Relaxed structures: Fm-3m PbS(110) on I-42d ZnGeAs2(101)

3 cells of PbS(110) on 2 of ZnGeAs2(101), with [001] along [010]; the film is strained by −0.7% and −4.9% in the plane and +1.6% along its normal. The learned potential PET-MAD placed the film on the substrate, for up to three pairs of terminations. DFT then relaxed up to 6 Å on each side of the interface, with the rest of the substrate held and the rest of the film rigid, and the same atoms of each slab alone.

The interface (40 As, 20 Ge, 33 Pb, 33 S and 20 Zn atoms), relaxed in r2SCAN+rVV10:
146
Lattice="5.655 0 0 0 12.5163 0 0 0 64" pbc="T T F"
As 1.782 1.781 7.771
Zn 0.07 0.329 8.289
Zn 0.447 3.404 9.001
As 1.59 5.558 9.137
As 4.089 11.472 9.226
Ge 2.817 0.983 9.826
As 1.464 9.242 10.239
Ge 0.309 7.188 10.334
As 4.263 2.873 10.496
Ge 2.864 4.763 11.078
Ge 5.639 11.012 11.091
As 1.414 0.39 11.758
As 4.168 6.7 11.808
Zn 2.746 8.642 12.306
Zn 0.025 2.287 12.385
As 1.433 4.185 12.995
As 4.24 10.441 13.009
Zn 0 6.064 13.633
Zn 2.828 12.322 13.633
As 4.241 1.691 14.266
As 1.414 7.95 14.266
Ge 2.828 3.574 14.894
Ge 0 9.832 14.894
As 4.238 5.458 15.524
As 1.41 11.716 15.524
Ge 0 1.083 16.155
Ge 2.828 7.342 16.155
As 1.414 2.966 16.782
As 4.241 9.224 16.782
Zn 0 4.851 17.416
Zn 2.828 11.109 17.416
As 4.245 0.477 18.047
As 1.417 6.735 18.047
Zn 2.828 2.361 18.677
Zn 0 8.619 18.677
As 4.241 4.247 19.311
As 1.414 10.505 19.311
Ge 2.828 6.129 19.939
Ge 0 12.387 19.939
As 1.41 1.754 20.569
As 4.238 8.013 20.569
Ge 0 3.638 21.2
Ge 2.828 9.897 21.2
As 1.414 5.521 21.827
As 4.241 11.779 21.827
Zn 2.828 1.148 22.461
Zn 0 7.406 22.461
As 4.245 3.032 23.092
As 1.417 9.29 23.092
Zn 2.828 4.916 23.722
Zn 0 11.174 23.722
As 1.414 0.543 24.356
As 4.241 6.801 24.356
Ge 0 2.426 24.984
Ge 2.828 8.684 24.984
As 1.41 4.309 25.614
As 4.238 10.568 25.614
Ge 0 6.194 26.245
Ge 2.828 12.452 26.245
As 4.241 1.818 26.872
As 1.414 8.076 26.872
Zn 2.835 3.702 27.49
Zn 0.029 9.992 27.476
As 1.427 11.879 28.135
As 4.266 5.564 28.151
Zn 2.834 7.428 28.739
Zn 5.588 1.174 28.851
As 4.201 9.359 29.268
As 1.349 3.111 29.388
Ge 2.862 11.275 30.002
Ge 5.654 5.026 30.094
As 1.471 6.864 30.667
As 4.315 0.534 30.936
Ge 3.106 2.573 30.896
Ge 0.048 8.812 31.073
As 1.182 10.86 31.712
As 4.364 4.263 32.059
Zn 2.909 6.237 32.542
As 4.465 8.158 32.985
Zn 2.658 9.677 33.132
Pb 5.212 1.944 34.865
S 2.381 6.098 34.859
S 2.407 1.935 34.983
Pb 5.283 6.146 34.972
Pb 5.315 10.257 35.044
S 2.463 10.269 35.335
S 5.232 3.855 36.938
Pb 2.41 3.971 36.863
S 5.291 8.198 36.957
S 5.236 12.455 37
Pb 2.415 0.036 37.05
Pb 2.46 8.114 37.127
Pb 5.24 1.948 39.174
S 2.42 10.221 39.226
Pb 5.252 10.332 39.231
S 2.405 1.981 39.268
S 2.421 6.066 39.307
Pb 5.25 6.056 39.294
Pb 2.417 4.007 41.33
S 5.245 4.007 41.33
Pb 2.417 8.179 41.33
S 5.245 8.179 41.33
Pb 2.417 12.351 41.33
S 5.245 12.351 41.33
S 2.417 1.921 43.467
Pb 5.245 1.921 43.467
S 2.417 6.093 43.467
Pb 5.245 6.093 43.467
S 2.417 10.265 43.467
Pb 5.245 10.265 43.467
Pb 2.417 4.007 45.603
S 5.245 4.007 45.603
Pb 2.417 8.179 45.603
S 5.245 8.179 45.603
Pb 2.417 12.351 45.603
S 5.245 12.351 45.603
S 2.417 1.921 47.739
Pb 5.245 1.921 47.739
S 2.417 6.093 47.739
Pb 5.245 6.093 47.739
S 2.417 10.265 47.739
Pb 5.245 10.265 47.739
Pb 2.417 4.007 49.875
S 5.245 4.007 49.875
Pb 2.417 8.179 49.875
S 5.245 8.179 49.875
Pb 2.417 12.351 49.875
S 5.245 12.351 49.875
S 2.414 1.919 51.887
Pb 5.239 1.924 51.928
S 2.414 6.091 51.887
Pb 5.239 6.096 51.928
S 2.414 10.264 51.887
Pb 5.239 10.268 51.928
Pb 2.42 4.007 54.245
Pb 2.42 8.18 54.245
Pb 2.42 12.352 54.245
S 5.247 4.01 54.377
S 5.247 8.182 54.377
S 5.247 12.354 54.377
S 2.413 1.924 56.102
S 2.413 6.096 56.102
S 2.413 10.268 56.102
Pb 5.248 1.927 56.236
Pb 5.248 6.099 56.236
Pb 5.248 10.271 56.236

The strained slab of Fm-3m PbS(110) alone (33 Pb and 33 S atoms), relaxed in r2SCAN+rVV10:
66
Lattice="5.655 0 0 0 12.5163 0 0 0 34.56" pbc="T T F"
Pb 5.279 1.923 6.649
Pb 5.287 6.094 6.649
Pb 5.207 10.268 6.649
S 2.407 1.919 6.789
S 2.405 6.09 6.791
S 2.428 10.268 6.789
S 5.246 4.005 8.51
S 5.247 8.18 8.51
S 5.244 12.352 8.512
Pb 2.422 4.004 8.643
Pb 2.42 8.176 8.645
Pb 2.417 12.35 8.646
Pb 5.244 1.923 10.949
Pb 5.245 6.095 10.945
Pb 5.245 10.265 10.948
S 2.418 1.919 10.998
S 2.418 6.088 10.998
S 2.419 10.262 11
Pb 2.414 4.004 13.006
S 5.242 4.004 13.006
Pb 2.414 8.177 13.006
S 5.242 8.177 13.006
Pb 2.414 12.349 13.006
S 5.242 12.349 13.006
S 2.414 1.918 15.142
Pb 5.242 1.918 15.142
S 2.414 6.09 15.142
Pb 5.242 6.09 15.142
S 2.414 10.263 15.142
Pb 5.242 10.263 15.142
Pb 2.414 4.004 17.278
S 5.242 4.004 17.278
Pb 2.414 8.177 17.278
S 5.242 8.177 17.278
Pb 2.414 12.349 17.278
S 5.242 12.349 17.278
S 2.414 1.918 19.415
Pb 5.242 1.918 19.415
S 2.414 6.09 19.415
Pb 5.242 6.09 19.415
S 2.414 10.263 19.415
Pb 5.242 10.263 19.415
Pb 2.414 4.004 21.551
S 5.242 4.004 21.551
Pb 2.414 8.177 21.551
S 5.242 8.177 21.551
Pb 2.414 12.349 21.551
S 5.242 12.349 21.551
S 2.411 1.917 23.563
Pb 5.236 1.921 23.603
S 2.411 6.089 23.563
Pb 5.236 6.093 23.603
S 2.411 10.261 23.563
Pb 5.236 10.265 23.603
Pb 2.417 4.005 25.921
Pb 2.417 8.177 25.921
Pb 2.417 12.349 25.921
S 5.244 4.007 26.052
S 5.244 8.179 26.052
S 5.244 12.351 26.052
S 2.41 1.921 27.778
S 2.41 6.093 27.778
S 2.41 10.265 27.778
Pb 5.245 1.924 27.911
Pb 5.245 6.096 27.911
Pb 5.245 10.268 27.911
